Relaxed crystal structures

SrTl (Pm-3m), relaxed in PBE:
{"group": "Pm-3m", "cell": {"a": 4.111}, "sites": [["Sr", "1a", 0, 0, 0], ["Tl", "1b", 0.5, 0.5, 0.5]]}

SrTl2 (P63/mmc), relaxed in PBE:
{"group": "P6_3/mmc", "cell": {"a": 5.226, "c": 8.375}, "sites": [["Sr", "2b", 0, 0, 0.25], ["Tl", "4f", "1/3", "2/3", 0.4519]]}

CsTl (I4/mmm), relaxed in PBE:
{"group": "I4/mmm", "cell": {"a": 12.19, "c": 9.865}, "sites": [["Cs", "8f", 0.25, 0.25, 0.25], ["Cs", "4d", 0, 0.5, 0.25], ["Tl", "8i", 0.2075, 0, 0], ["Tl", "4e", 0, 0, 0.1947]]}

K2TlBi (Fm-3m), relaxed in PBE:
{"group": "Fm-3m", "cell": {"a": 8.476}, "sites": [["Bi", "4a", 0, 0, 0], ["Tl", "4b", 0.5, 0.5, 0.5], ["K", "8c", 0.25, 0.25, 0.25]]}

Na2TlBi (Fm-3m), relaxed in PBE:
{"group": "Fm-3m", "cell": {"a": 7.735}, "sites": [["Bi", "4a", 0, 0, 0], ["Tl", "4b", 0.5, 0.5, 0.5], ["Na", "8c", 0.25, 0.25, 0.25]]}

SrPtTl2 (Cmcm), relaxed in PBE:
{"group": "Cmcm", "cell": {"a": 4.473, "b": 11.205, "c": 8.505}, "sites": [["Sr", "4c", 0, 0.4346, 0.25], ["Pt", "4c", 0, 0.7232, 0.25], ["Tl", "8f", 0, 0.1458, 0.0518]]}

CsRb2Tl3Bi2 (Cmcm), relaxed in PBE:
{"group": "Cmcm", "cell": {"a": 10.949, "b": 10.716, "c": 13.062}, "sites": [["Cs", "4c", 0, 0.6971, 0.25], ["Rb", "8e", 0.2284, 0, 0], ["Tl", "4c", 0, 0.0619, 0.25], ["Tl", "8g", 0.1669, 0.3568, 0.25], ["Bi", "8f", 0, 0.2658, 0.427]]}

Cs3Tl2InBi2 (Cmcm), relaxed in PBE:
{"group": "Cmcm", "cell": {"a": 11.363, "b": 10.929, "c": 13.343}, "sites": [["Cs", "4c", 0, 0.7126, 0.25], ["Cs", "8e", 0.2244, 0, 0], ["In", "4c", 0, 0.0814, 0.25], ["Tl", "8g", 0.1617, 0.3648, 0.25], ["Bi", "8f", 0, 0.2705, 0.4209]]}
